Relaxed point defects in CuSBaSrF3 (P4/nmm)

Each is one defect in a periodic cell, named by the atoms that it adds and removes. Nearby atoms may have rearranged, and its site needn't be the most stable one. Unless it was free, the lattice is the bulk crystal's, which may come from another functional.

Ba in place of one F atom (Ba17Cu16F47S16Sr16, charge +1), loosely relaxed in r2SCAN:
112
Lattice="8.1907 8.1907 0 -8.1907 8.1907 0 0 0 14.8421" pbc="T T T"
Cu 3.075 5.115 0.015
S 0.998 1.037 1.223
S -3.026 5.102 1.229
S -3.042 9.228 1.222
S 0.983 13.293 1.231
S 1.031 5.123 1.283
S 5.117 5.123 1.283
S 1.039 9.207 1.28
S 5.107 9.206 1.28
Ba -5.118 7.178 2.477
Ba -1.024 3.083 2.791
Ba -1 7.171 2.848
Ba 7.144 7.172 2.849
Ba 3.073 11.25 2.846
Ba -1.021 11.275 2.793
Ba 3.073 7.144 2.868
Ba -5.117 11.221 2.946
F 0.936 3.167 4.518
F -5.119 5.118 4.522
F -0.994 5.109 4.51
F -2.968 7.112 4.548
F 1.029 7.174 4.524
F 5.115 7.175 4.525
F -0.948 9.244 4.501
F 3.072 9.217 4.508
F 7.092 9.248 4.499
F 1.021 11.236 4.506
F 5.124 11.236 4.505
F -2.979 11.358 4.522
F -1.052 13.302 4.511
F 0.919 15.305 4.549
F 3.072 5.126 4.556
Ba -5.121 7.361 5.755
Sr 0.765 1.283 5.964
Sr -2.894 4.936 5.971
Sr 1.049 5.172 5.977
Sr 5.093 5.172 5.979
Sr 1.077 9.19 5.962
Sr 5.067 9.191 5.962
Sr -2.813 9.471 5.964
Sr 0.846 13.126 5.972
F -5.122 5.137 7.428
F -1.01 5.122 7.443
F 3.07 5.13 7.433
F -7.164 7.199 7.402
F -3.082 7.197 7.404
F 1.021 7.18 7.423
F 5.118 7.182 7.424
F 3.071 9.226 7.422
F 1.02 11.237 7.436
F 5.122 11.238 7.435
F -1.042 13.31 7.443
F 0.983 3.135 7.454
F -5.125 9.205 7.518
F -0.943 9.245 7.459
F 7.084 9.25 7.458
F -3.035 11.321 7.456
Sr -1.04 3.09 8.945
Sr 3.071 3.1 8.898
Sr -1.005 7.179 8.895
Sr 3.071 7.175 8.876
Sr 7.146 7.18 8.894
Sr -1.009 11.279 8.945
Sr 3.071 11.256 8.892
Sr -5.12 7.161 9.122
F -1.02 1.029 10.316
F -3.086 3.088 10.316
F 1.023 3.07 10.314
F -1.034 5.138 10.317
F 3.071 5.134 10.302
F -3.051 7.169 10.343
F 1.027 7.176 10.297
F 5.115 7.176 10.298
F -1.028 9.219 10.317
F 3.072 9.222 10.297
F -3.072 11.26 10.314
F 1.038 11.277 10.317
F -1.014 13.328 10.316
F 1.001 15.359 10.342
F -5.119 9.231 10.372
F 3.072 13.292 10.36
Ba 1.033 5.13 11.939
Ba 5.11 5.13 11.938
Ba 1.032 9.214 11.943
Ba 5.112 9.216 11.942
Ba 1.005 1.046 11.991
Ba -3.055 5.109 11.995
Ba -3.052 9.237 11.992
Ba 1.008 13.3 11.995
S -1.023 3.075 13.536
S 3.073 3.112 13.496
S -0.979 7.176 13.497
S 3.073 7.165 13.529
S 7.125 7.175 13.495
S 3.072 11.231 13.521
S -1.022 11.266 13.535
S -5.119 7.162 13.629
Cu 1.056 3.112 14.832
Cu -0.962 5.143 14.832
Cu -2.941 7.167 14.773
Cu 1.046 7.157 14.825
Cu 5.102 7.159 14.823
Cu -0.986 9.209 14.838
Cu 3.073 9.183 14.838
Cu 7.132 9.206 14.838
Cu -5.118 9.361 14.817
Cu 1.032 11.221 14.825
Cu 5.111 11.222 14.825
Cu -3.1 11.303 14.833
Cu 3.073 13.187 14.814
Cu -1.081 13.333 14.833
Cu 0.894 15.358 14.775

Ba in place of one F atom (Ba17Cu16F47S16Sr16, charge +3), loosely relaxed in r2SCAN:
112
Lattice="8.1907 8.1907 0 -8.1907 8.1907 0 0 0 14.8421" pbc="T T T"
Cu 1.068 3.205 0.019
Cu 3.042 5.143 0.018
Cu -0.99 5.205 0.011
Cu -3.063 7.226 -0.001
Cu 0.998 7.215 0.002
Cu 5.025 7.198 0.006
Cu -4.984 9.214 0.03
Cu -1.015 9.213 0.013
Cu 3 9.217 0.011
Cu 0.999 11.213 0.002
Cu 5.024 11.229 0.006
Cu -0.989 13.224 0.011
Cu 3.04 13.281 0.018
Cu 1.066 15.22 0.021
Cu 7.008 9.21 0.06
S -3.089 5.138 1.235
S -7.161 9.213 1.204
S -3.088 13.288 1.236
S 1.028 5.145 1.297
S -3.051 9.214 1.337
S 1.008 9.214 1.321
S 5.055 9.215 1.31
S 1.027 13.281 1.298
Ba -1.081 3.118 2.787
Ba 7.11 7.119 2.789
Ba -5.089 7.159 2.862
Ba -1.001 7.157 2.882
Ba 3.061 7.165 2.895
Ba -5.089 11.267 2.861
Ba -1.001 11.269 2.881
Ba 3.06 11.262 2.897
F 0.982 3.113 4.417
F 7.049 9.216 4.395
F 0.983 15.318 4.417
F -3.069 3.076 4.527
F -5.102 5.141 4.527
F -1.007 5.107 4.532
F 3.09 5.094 4.526
F -3.049 7.169 4.522
F 1.033 7.155 4.544
F 5.123 7.163 4.526
F -0.976 9.212 4.506
F 3.065 9.214 4.531
F -3.049 11.256 4.522
F 1.029 11.272 4.545
F -1.007 13.32 4.531
F -5.088 9.213 4.659
Sr 0.892 1.025 5.537
Sr -3.049 5.105 5.898
Sr 1.059 5.135 5.921
Sr -2.926 9.215 5.878
Sr 5.071 9.214 5.924
Sr -3.049 13.324 5.896
Sr 1.059 13.296 5.921
Sr 1.04 9.215 5.956
F 1.481 2.868 7.246
F -6.693 7.381 7.242
F -0.943 1.02 7.387
F -0.982 5.073 7.422
F 3.11 5.245 7.396
F -3.086 7.205 7.388
F 1.01 7.157 7.41
F 5.096 7.181 7.422
F -1.007 9.213 7.408
F 3.068 9.217 7.409
F -3.078 11.234 7.388
F 5.103 11.247 7.422
F 1.01 11.275 7.41
F 3.113 13.186 7.398
F -0.983 13.357 7.422
Sr -1.289 3.258 8.941
Sr 3.338 3.47 8.936
Sr -4.853 6.77 8.939
Sr 6.896 6.981 8.941
Sr -0.988 7.192 8.861
Sr 3.009 7.249 8.876
Ba -7.099 9.215 8.926
Sr -0.987 11.237 8.861
Sr 3.011 11.183 8.876
F -4.711 9.215 9.611
F -1.01 1.025 10.323
F 1.114 3.12 10.276
F -1.044 5.133 10.347
F -7.082 7.117 10.271
F 0.995 7.173 10.304
F -1.041 9.215 10.275
F 3.053 9.217 10.333
F 0.996 11.26 10.302
F -1.047 13.297 10.347
F 3.09 5.268 10.402
F -2.995 7.075 10.375
F 5.057 7.178 10.363
F 5.059 11.255 10.361
F -2.996 11.355 10.373
F 3.091 13.164 10.404
Ba -3.057 9.216 11.908
Ba 1.007 5.171 12.002
Ba 0.988 9.217 11.958
Ba 5.053 9.217 12.022
Ba 1.006 13.254 12.003
Ba -3.065 5.089 12.099
Ba 5.123 5.145 12.099
Ba 0.922 1.027 12.445
S -5.122 7.183 13.521
S -1.042 7.196 13.543
S -5.123 11.245 13.521
S -1.042 11.232 13.543
S -1.051 3.082 13.611
S 3.03 7.178 13.552
S 7.14 7.154 13.61
S 3.029 11.25 13.551
Cu -3.065 11.197 14.84

Ba in place of one F atom (Ba17Cu16F47S16Sr16, charge +2, atomic moments summing to 0.3 μB), relaxed in r2SCAN:
112
Lattice="8.1907 8.1907 0 -8.1907 8.1907 0 0 0 14.8421" pbc="T T T"
Cu 3.075 5.141 0.003
S -3.042 5.096 1.242
S 0.996 13.287 1.243
S 1.009 1.034 1.255
S 1.038 5.12 1.294
S 5.109 5.119 1.296
S -3.054 9.224 1.255
S 1.035 9.203 1.291
S 5.111 9.203 1.29
Ba -5.118 7.119 2.418
Ba -1.022 3.076 2.805
Ba -1.023 11.266 2.807
Ba 3.074 3.075 2.893
Ba -0.983 7.164 2.861
Ba 3.073 7.15 2.879
Ba 7.127 7.167 2.861
Ba 3.072 11.249 2.861
F 1.005 3.095 4.531
F -5.12 5.14 4.5
F -0.976 5.094 4.512
F 3.074 5.11 4.536
F -2.997 7.178 4.523
F 1.035 7.168 4.533
F 5.111 7.171 4.534
F -0.943 9.241 4.52
F 3.072 9.217 4.514
F 7.086 9.247 4.519
F 1.016 11.235 4.512
F 5.128 11.236 4.511
F -3.047 11.284 4.534
F -1.069 13.287 4.512
F 0.949 15.375 4.52
Ba -5.121 7.312 5.796
Sr 0.711 1.262 6.023
Sr -2.875 4.931 5.959
Sr 1.061 5.165 5.974
Sr 5.083 5.165 5.975
Sr 1.092 9.183 5.972
Sr 5.052 9.186 5.972
Sr -2.758 9.449 6.023
Sr 0.826 13.12 5.961
F -1.008 5.125 7.437
F 3.072 5.121 7.421
F -5.124 5.194 7.374
F -7.167 7.227 7.391
F -3.079 7.227 7.394
F 1.027 7.169 7.419
F 5.116 7.171 7.419
F 3.071 9.226 7.427
F -5.125 9.275 7.388
F 1.023 11.252 7.43
F 5.117 11.255 7.431
F -1.042 13.313 7.437
F 0.973 3.133 7.456
F -0.92 9.248 7.475
F 7.063 9.254 7.474
F -3.024 11.318 7.457
Sr 3.071 3.115 8.898
Sr -0.991 7.174 8.904
Sr 3.072 7.173 8.877
Sr 7.134 7.175 8.903
Sr 3.071 11.259 8.889
Sr -1.045 3.098 8.959
Sr -1.004 11.287 8.958
Sr -5.12 7.17 9.127
F -1.019 1.03 10.316
F -3.09 3.093 10.317
F 1.026 3.073 10.311
F -1.033 5.14 10.323
F 3.072 5.133 10.297
F -3.054 7.17 10.336
F 1.031 7.17 10.296
F 5.112 7.172 10.296
F -5.119 9.239 10.33
F -1.029 9.219 10.317
F 3.072 9.225 10.286
F -3.075 11.264 10.31
F 1.041 11.282 10.317
F -1.014 13.33 10.321
F 3.071 13.304 10.34
F 1.005 15.361 10.335
Ba 1.035 5.131 11.938
Ba 5.109 5.131 11.936
Ba 1.038 9.212 11.932
Ba 5.106 9.213 11.931
Ba 1.007 1.048 11.977
Ba -3.056 5.109 11.992
Ba -3.054 9.239 11.977
Ba 1.009 13.3 11.991
S 3.073 3.112 13.512
S -0.979 7.171 13.513
S 3.073 7.166 13.532
S 7.125 7.17 13.512
S 3.072 11.222 13.516
S -1.022 3.076 13.556
S -5.118 7.168 13.649
S -1.024 11.266 13.555
Cu 1.047 3.107 14.826
Cu -0.97 5.144 14.836
Cu -2.935 7.172 14.773
Cu 1.051 7.161 14.824
Cu 5.096 7.161 14.823
Cu -0.986 9.204 14.831
Cu 3.073 9.183 14.839
Cu 7.132 9.202 14.831
Cu -5.119 9.363 14.812
Cu 1.043 11.212 14.825
Cu 5.099 11.212 14.825
Cu -3.093 11.298 14.826
Cu 3.072 13.171 14.792
Cu -1.075 13.335 14.836
Cu 0.888 15.363 14.774

Ba in place of one S atom (Ba17Cu16F48S15Sr16, charge +2), loosely relaxed in r2SCAN:
112
Lattice="8.1907 8.1907 0 -8.1907 8.1907 0 0 0 14.8421" pbc="T T T"
Cu -0.712 1.025 0.006
Cu 1.023 2.773 0.02
Cu -7.166 7.467 0.019
Cu -5.43 9.214 0.007
S -3.071 5.119 1.163
S 5.119 5.118 1.164
S 1.024 5.022 1.31
S -3.166 9.214 1.321
S 1.024 9.215 1.273
S 5.217 9.216 1.32
S 1.025 13.412 1.308
Ba 1.024 1.024 2.789
Ba -1.304 3.351 2.838
Ba -4.838 6.888 2.838
Ba 6.888 6.889 2.839
Ba -4.838 11.542 2.838
Ba -0.977 7.217 2.897
Ba 3.025 7.218 2.896
Ba -0.975 11.213 2.895
Ba 3.024 11.213 2.897
F -0.993 1.025 4.373
F 1.024 3.048 4.364
F -7.165 7.189 4.364
F -5.149 9.214 4.373
F 1.023 7.175 4.538
F -1.017 9.214 4.542
F 3.066 9.216 4.542
F 1.025 11.254 4.537
F -1.046 5.175 4.576
F 3.092 5.175 4.575
F -3.019 7.147 4.578
F 5.066 7.148 4.577
F -3.017 11.281 4.577
F 5.066 11.284 4.577
F -1.044 13.255 4.575
F 3.094 13.255 4.576
Sr 1.023 5.141 5.988
Sr -3.052 9.214 5.991
Sr 1.024 9.215 6.012
Sr 5.101 9.215 5.991
Sr 1.025 13.289 5.988
Sr 1.025 1.024 6.149
Sr -3.071 5.12 6.072
Sr 5.119 5.12 6.071
F 1.024 3.078 7.393
F -1.01 5.115 7.434
F 3.057 5.115 7.433
F -3.076 7.181 7.435
F 1.024 7.161 7.418
F 5.124 7.181 7.434
F -5.115 9.215 7.397
F -1.029 9.215 7.419
F 3.077 9.215 7.419
F 7.163 9.215 7.397
F -3.077 11.249 7.434
F 5.125 11.249 7.434
F 1.024 11.268 7.418
F -1.01 13.314 7.433
F 3.058 13.315 7.434
F 1.024 15.353 7.394
Sr -1.036 3.086 8.882
Sr 3.084 3.086 8.883
Sr -5.106 7.153 8.882
Sr -1.02 7.17 8.874
Sr 3.068 7.17 8.874
Sr 7.154 7.153 8.883
Sr -1.02 11.259 8.873
Sr 3.068 11.259 8.874
F -1.023 1.025 10.283
F -3.071 3.081 10.312
F 1.023 3.073 10.283
F -5.112 5.119 10.315
F -1.031 5.12 10.314
F 3.079 5.119 10.315
F -7.166 7.165 10.284
F -3.071 7.158 10.312
F 1.025 7.16 10.306
F 5.12 7.158 10.313
F -5.119 9.215 10.283
F -1.03 9.215 10.306
F 3.078 9.215 10.306
F -3.072 11.272 10.313
F 1.024 11.269 10.306
F -1.031 13.31 10.316
Ba 1.024 1.024 11.899
Ba -3.071 5.119 11.95
Ba 1.024 5.107 11.922
Ba -3.084 9.215 11.915
Ba 1.024 9.215 11.922
Ba 5.133 9.215 11.916
Ba 1.024 13.323 11.922
Ba 5.12 5.12 11.951
S -1.029 3.08 13.59
S 3.075 3.077 13.59
S -5.114 7.161 13.591
S -1.005 7.183 13.553
S 3.055 7.182 13.556
S -1.007 11.247 13.556
S 3.053 11.246 13.554
S -1.027 15.351 13.59
Cu -0.941 5.183 14.809
Cu 2.988 5.179 14.808
Cu 1.022 7.121 14.84
Cu -3.01 7.263 14.772
Cu 5.061 7.263 14.775
Cu -1.074 9.212 14.839
Cu 3.119 9.215 14.839
Cu -3.015 11.165 14.773
Cu 5.057 11.166 14.775
Cu 1.023 11.306 14.84
Cu -0.94 13.248 14.81
Cu 2.988 13.246 14.81

Ba in place of one S atom (Ba17Cu16F48S15Sr16, charge +4), loosely relaxed in r2SCAN:
112
Lattice="8.1907 8.1907 0 -8.1907 8.1907 0 0 0 14.8421" pbc="T T T"
Cu 3.102 5.28 0.033
Cu -2.941 7.121 0.001
Cu 4.976 7.118 0.001
Cu -1.069 9.222 0.01
Cu 3.12 9.215 0.01
Cu -2.917 11.31 0.004
Cu 1.017 11.292 -0.001
Cu 4.962 11.305 0.007
Cu -1.06 5.314 0.083
Cu -1.051 13.132 0.08
Cu 3.098 13.128 0.082
Ba 1.026 1.027 0.63
S 1.026 9.211 1.237
S -3.072 5.117 1.296
S 5.115 5.12 1.291
S 1.025 5.204 1.496
S -2.976 9.216 1.497
S 5.026 9.218 1.497
S 1.025 13.222 1.498
Ba -1.176 3.211 3.001
Ba -4.968 7.031 3
Ba 7.019 7.03 2.996
Ba -0.993 7.21 3.01
Ba 3.041 7.21 3.003
Ba -0.992 11.218 3.011
Ba 3.042 11.217 3.011
Ba -4.966 11.396 2.997
F -0.998 1.023 4.364
F 1.025 3.039 4.354
F -7.167 7.199 4.353
F -5.143 9.213 4.363
F -1.041 5.14 4.593
F 3.091 5.14 4.591
F -3.047 7.147 4.597
F 5.097 7.148 4.595
F 1.026 7.177 4.593
F -1.011 9.214 4.599
F 3.061 9.211 4.598
F -3.046 11.281 4.597
F 1.025 11.251 4.596
F 5.095 11.281 4.599
F -1.039 13.29 4.591
F 3.09 13.289 4.592
Sr -7.165 9.214 5.914
Sr 1.025 5.121 6.003
Sr -3.068 9.214 6.003
Sr 5.117 9.214 6.003
Sr 1.025 13.308 6.003
Sr -3.071 5.119 6.07
Sr 1.025 9.213 6.064
Sr -3.069 13.31 6.07
F -1.002 1.022 7.343
F 1.026 3.051 7.342
F -7.167 7.187 7.343
F -5.138 9.215 7.344
F -1.009 5.116 7.432
F 3.06 5.118 7.431
F 1.025 7.148 7.433
F -3.073 7.18 7.432
F 5.121 7.18 7.432
F -1.041 9.214 7.435
F 3.09 9.214 7.435
F -3.071 11.249 7.432
F 5.122 11.248 7.433
F 1.024 11.28 7.433
F -1.01 13.311 7.431
F 3.058 13.311 7.432
Sr -1.02 3.068 8.792
Sr 3.07 3.069 8.793
Sr -5.12 7.169 8.793
Sr -1.023 7.166 8.833
Sr 3.072 7.166 8.833
Sr -1.022 11.262 8.834
Sr 3.072 11.262 8.834
Sr -1.02 15.359 8.792
F -3.055 3.09 10.297
F 1.025 3.082 10.251
F -5.1 5.135 10.298
F -1.042 5.103 10.297
F 3.09 5.103 10.298
F -3.086 7.148 10.297
F 5.136 7.149 10.296
F 1.025 7.191 10.281
F -5.108 9.214 10.252
F -0.998 9.214 10.282
F 3.047 9.214 10.283
F 7.157 9.214 10.251
F 1.025 11.238 10.283
F -3.086 11.28 10.297
F -1.039 13.326 10.297
F 1.025 15.347 10.252
Ba 1.024 1.025 11.738
Ba 1.023 5.166 11.779
Ba -3.022 9.214 11.778
Ba 5.072 9.215 11.777
Ba 1.026 13.262 11.781
Ba -3.07 5.119 11.891
Ba 1.023 9.214 11.91
Ba -3.069 13.31 11.889
S -1.022 7.175 13.521
S 3.066 7.175 13.516
S -1.015 11.262 13.515
S 3.062 11.26 13.517
S -0.935 2.978 13.728
S 2.976 2.983 13.73
S -5.21 7.266 13.738
S 7.259 7.26 13.735
Cu 1.009 3.865 14.625
Cu -4.329 9.228 14.64
Cu 6.377 9.217 14.639
Cu 1.024 14.569 14.631
Cu 1.023 7.121 14.838

Ba in place of one S atom (Ba17Cu16F48S15Sr16, charge -2, atomic moments summing to 1.1 μB), relaxed in r2SCAN:
112
Lattice="8.1907 8.1907 0 -8.1907 8.1907 0 0 0 14.8421" pbc="T T T"
Cu 0.625 2.252 0.129
Cu -6.81 8.029 0.117
Cu -5.195 9.831 0.243
Cu 7.209 8.639 0.273
S -3.05 5.106 1.119
S 5.115 5.12 1.19
S -2.971 9.248 1.231
S 5.023 9.188 1.243
S 1.062 5.265 1.302
S 1.03 9.204 1.309
S 0.987 13.145 1.289
Ba -4.892 6.982 2.607
Ba -1.236 3.25 2.693
Ba 3.227 3.323 2.817
Ba -0.999 7.183 2.84
Ba -7.155 9.193 2.825
Ba 3.043 11.248 2.842
Ba -1.172 15.091 2.808
Ba 3.058 7.217 2.856
Ba -1.005 11.205 2.851
F -1.037 1.056 4.539
F -5.118 5.129 4.506
F -1.041 5.14 4.533
F -3.052 7.165 4.526
F 1.014 7.185 4.542
F -1.018 9.203 4.548
F 3.067 9.223 4.546
F 1.037 11.243 4.544
F 5.073 11.281 4.547
F 1.038 3.077 4.589
F 3.078 5.212 4.597
F 5.107 7.154 4.564
F -5.119 9.222 4.558
F -3.048 11.275 4.564
F -1.028 13.207 4.593
F 0.96 15.368 4.623
Sr -3.078 9.206 5.945
Sr 5.122 9.225 5.947
Sr -3.082 5.13 5.955
Sr 1.007 5.128 5.956
Sr 1.024 9.215 5.967
Sr -3.068 13.31 6.007
Sr 1.04 13.306 5.952
Sr 1.021 1.027 6.134
F -3.068 3.077 7.411
F -5.116 5.122 7.409
F -1.035 5.122 7.409
F 3.062 5.112 7.415
F -3.08 7.17 7.411
F 1.014 7.171 7.405
F 5.126 7.177 7.408
F -5.11 9.212 7.447
F -1.025 9.209 7.403
F 3.073 9.222 7.403
F 7.154 9.22 7.442
F -3.075 11.253 7.409
F 1.035 11.26 7.406
F -1.012 13.318 7.417
F 1.016 3.088 7.454
F -7.157 7.158 7.463
Sr 3.061 7.177 8.84
Sr -1.009 11.252 8.843
Sr -1.037 3.087 8.892
Sr -5.109 7.155 8.897
Sr -1.03 7.167 8.86
Sr -5.115 11.263 8.888
Sr 3.076 11.265 8.861
Sr -1.022 15.356 8.889
F 3.05 5.135 10.232
F 5.101 7.194 10.223
F -3.048 11.231 10.226
F -0.992 13.295 10.237
F -1.009 1.031 10.297
F 1.021 3.058 10.296
F -1.028 5.131 10.274
F -7.161 7.178 10.309
F -3.066 7.164 10.282
F 1.02 7.16 10.262
F -5.13 9.206 10.305
F -1.029 9.211 10.267
F 3.079 9.217 10.265
F 1.031 11.27 10.269
F 5.113 11.266 10.28
F 3.074 13.301 10.279
Ba -3.066 13.311 11.848
Ba 1.029 5.104 11.947
Ba 1.026 9.212 11.905
Ba 5.134 9.208 11.948
Ba 1.023 1.025 12.018
Ba -3.072 5.118 11.969
Ba -3.081 9.219 11.953
Ba 1.025 13.326 11.966
S -4.946 11.398 13.344
S 6.998 7.036 13.364
S -1.05 3.188 13.531
S -0.989 7.218 13.464
S 3.031 7.19 13.453
S -0.98 11.231 13.457
S 3.048 11.194 13.464
S -5.089 7.035 13.583
Cu 2.996 5.124 14.744
Cu 5.057 7.158 14.745
Cu -2.998 7.271 14.736
Cu 5.082 11.159 14.741
Cu -3.016 11.28 14.748
Cu -0.959 13.289 14.746
Cu -0.858 5.206 14.759
Cu 1.047 7.207 14.827
Cu -0.956 9.232 14.837
Cu 3.022 9.178 14.832
Cu 1.008 11.185 14.835
Cu 2.939 13.17 14.763

Ba in place of one S atom (Ba17Cu16F48S15Sr16, charge -4), loosely relaxed in r2SCAN:
112
Lattice="8.1907 8.1907 0 -8.1907 8.1907 0 0 0 14.8421" pbc="T T T"
Cu -0.768 1.022 0.409
Cu 0.961 2.836 0.383
Cu -7.188 7.436 0.359
Cu -5.425 9.246 0.38
S -3.063 5.11 1.118
S -3.068 13.308 1.118
S 1.026 5.283 1.234
S -2.945 9.212 1.184
S 5.001 9.21 1.187
S 1.026 13.146 1.23
S 1.027 9.211 1.355
Ba 3.237 3.253 2.72
Ba -4.957 6.993 2.701
Ba -7.164 9.21 2.746
Ba -1.191 15.165 2.734
Ba -1.191 3.244 2.755
Ba -1.025 7.181 2.779
Ba 3.075 7.18 2.784
Ba -1.025 11.245 2.779
Ba 3.072 11.248 2.779
F 1.022 7.173 4.507
F -1.027 9.212 4.514
F 3.073 9.215 4.515
F 1.027 11.255 4.506
F -1.034 5.186 4.576
F 3.075 5.175 4.57
F -3.031 7.163 4.562
F 5.07 7.163 4.573
F -3.026 11.264 4.565
F 5.057 11.27 4.579
F -1.029 13.241 4.574
F 3.075 13.261 4.563
F -1.031 1.035 4.662
F 1.016 3.074 4.681
F -5.122 9.216 4.662
F 1.012 15.362 4.687
Sr 1.023 5.126 5.946
Sr -3.077 9.213 5.941
Sr 1.023 9.215 5.891
Sr 5.119 9.215 5.949
Sr 1.025 13.305 5.944
Sr -3.077 5.124 5.97
Sr -3.073 13.307 5.967
Sr 1.022 1.026 6.124
F -3.061 3.07 7.419
F -5.123 5.129 7.418
F -1.023 5.112 7.417
F 3.069 5.111 7.417
F -3.083 7.172 7.418
F 1.023 7.186 7.38
F 5.129 7.168 7.418
F -1.011 9.214 7.377
F 3.056 9.216 7.38
F 1.026 11.244 7.38
F -3.082 11.258 7.416
F -1.021 13.318 7.417
F 1.024 3.091 7.5
F -5.104 9.215 7.496
F 7.149 9.215 7.496
F 1.025 15.342 7.503
Sr -1.019 7.177 8.83
Sr 3.066 7.178 8.83
Sr -1.016 11.251 8.828
Sr 3.068 11.255 8.831
Sr -1.015 3.064 8.925
Sr -5.127 7.178 8.927
Sr 7.176 7.175 8.925
Sr -5.126 11.253 8.925
F -1.006 5.15 10.227
F 3.057 5.15 10.224
F -3.043 7.188 10.235
F 1.023 7.172 10.236
F 5.091 7.188 10.231
F -1.025 9.214 10.247
F 3.076 9.217 10.246
F -3.04 11.238 10.231
F 5.093 11.243 10.234
F 1.027 11.259 10.237
F -1.003 13.277 10.226
F 3.058 13.282 10.228
F -0.996 1.023 10.344
F 1.026 3.044 10.34
F -7.166 7.194 10.344
F -5.143 9.215 10.348
Ba -3.069 5.12 11.897
Ba 1.027 9.215 11.91
Ba -3.069 13.307 11.893
Ba 1.03 5.117 11.952
Ba -3.079 9.214 11.975
Ba 5.132 9.213 11.97
Ba 1.029 13.312 11.955
Ba -7.163 9.215 12.216
S -1.134 3.209 13.3
S 3.2 3.209 13.319
S -4.992 7.024 13.322
S -1.137 15.218 13.313
S -0.984 7.198 13.463
S 3.046 7.201 13.458
S -0.983 11.227 13.464
S 3.049 11.225 13.461
Cu -2.997 2.996 14.748
Cu -0.925 5.063 14.746
Cu 2.986 5.09 14.743
Cu -3.107 7.225 14.74
Cu 5.167 7.223 14.739
Cu -3.112 11.195 14.741
Cu -0.929 13.349 14.741
Cu 2.981 13.34 14.74
Cu 1.036 7.261 14.792
Cu -0.923 9.212 14.836
Cu 2.978 9.214 14.837
Cu 1.039 11.16 14.796

Ba in place of one S atom (Ba17Cu16F48S15Sr16, charge +1, atomic moments summing to 0.5 μB), loosely relaxed in r2SCAN:
112
Lattice="8.1907 8.1907 0 -8.1907 8.1907 0 0 0 14.8421" pbc="T T T"
Cu -1.041 9.213 0.003
Cu 3.089 9.214 0.003
Cu -0.675 1.023 0.105
Cu 1.024 2.835 0.094
Cu -7.175 7.397 0.093
Cu -5.478 9.211 0.105
S -3.07 5.12 1.142
S 5.12 5.12 1.144
S 1.023 5.025 1.299
S -3.014 9.216 1.318
S 1.025 9.215 1.265
S 5.064 9.215 1.319
S 1.025 13.404 1.299
Ba 1.024 1.024 2.828
Ba -1.326 3.31 2.804
Ba -4.816 6.93 2.803
Ba 6.864 6.93 2.805
Ba -4.817 11.498 2.804
Ba -0.966 7.201 2.881
Ba 3.015 7.202 2.881
Ba -0.966 11.228 2.881
Ba 3.015 11.229 2.881
F 1.025 3.049 4.409
F -7.166 7.19 4.409
F -5.095 9.212 4.42
F 7.143 9.218 4.42
F 1.024 7.171 4.544
F -1.005 9.213 4.537
F 3.054 9.217 4.537
F 1.024 11.259 4.544
F -1.039 5.15 4.559
F 3.089 5.15 4.559
F -2.999 7.146 4.572
F 5.047 7.151 4.572
F -2.999 11.28 4.571
F 5.047 11.285 4.572
F -1.04 13.28 4.56
F 3.087 13.281 4.559
Sr -3.071 5.12 6.047
Sr 1.025 5.126 5.975
Sr 5.12 5.12 6.046
Sr -3.047 9.214 5.985
Sr 1.025 9.215 6.005
Sr 5.095 9.217 5.985
Sr 1.024 13.304 5.975
Sr 1.025 1.025 6.149
F 1.025 3.076 7.412
F -1.012 5.113 7.432
F 3.061 5.114 7.432
F -3.075 7.178 7.435
F 1.025 7.159 7.419
F 5.123 7.178 7.434
F -5.113 9.215 7.411
F -1.024 9.215 7.424
F 3.072 9.215 7.424
F 7.161 9.215 7.411
F -3.075 11.252 7.434
F 1.024 11.271 7.418
F 5.124 11.253 7.435
F -1.013 13.316 7.432
F 3.06 13.317 7.432
F 1.024 15.355 7.412
Sr -1.036 3.083 8.892
Sr -5.106 7.157 8.892
Sr -1.02 7.168 8.877
Sr 3.069 7.168 8.876
Sr 7.154 7.157 8.892
Sr -5.106 11.274 8.892
Sr -1.02 11.262 8.876
Sr 3.068 11.262 8.877
F -1.017 1.025 10.297
F -3.074 3.079 10.311
F 1.024 3.063 10.296
F -5.113 5.12 10.311
F -1.029 5.12 10.311
F 3.078 5.12 10.311
F -7.166 7.176 10.296
F -3.068 7.161 10.311
F 1.025 7.158 10.303
F 5.117 7.161 10.31
F -5.125 9.215 10.298
F -1.031 9.215 10.305
F 3.08 9.215 10.305
F -3.068 11.269 10.31
F 1.024 11.272 10.303
F -1.029 13.31 10.311
Ba 1.025 5.099 11.931
Ba -3.088 9.215 11.933
Ba 1.024 9.215 11.925
Ba 5.136 9.215 11.932
Ba 1.024 13.331 11.931
Ba 1.024 1.024 11.959
Ba -3.071 5.12 11.959
Ba 5.12 5.119 11.959
S -0.996 7.179 13.529
S 3.044 7.178 13.53
S -0.997 11.252 13.53
S 3.045 11.251 13.529
S -1.048 3.072 13.573
S -5.096 7.167 13.575
S 7.141 7.166 13.571
S -5.096 11.262 13.573
Cu -0.938 5.175 14.773
Cu 2.985 5.172 14.773
Cu 1.022 7.131 14.831
Cu -3.026 7.276 14.756
Cu 5.075 7.275 14.757
Cu -3.029 11.153 14.756
Cu 5.074 11.153 14.756
Cu 1.024 11.295 14.828
Cu -0.938 13.256 14.776
Cu 2.986 13.254 14.774
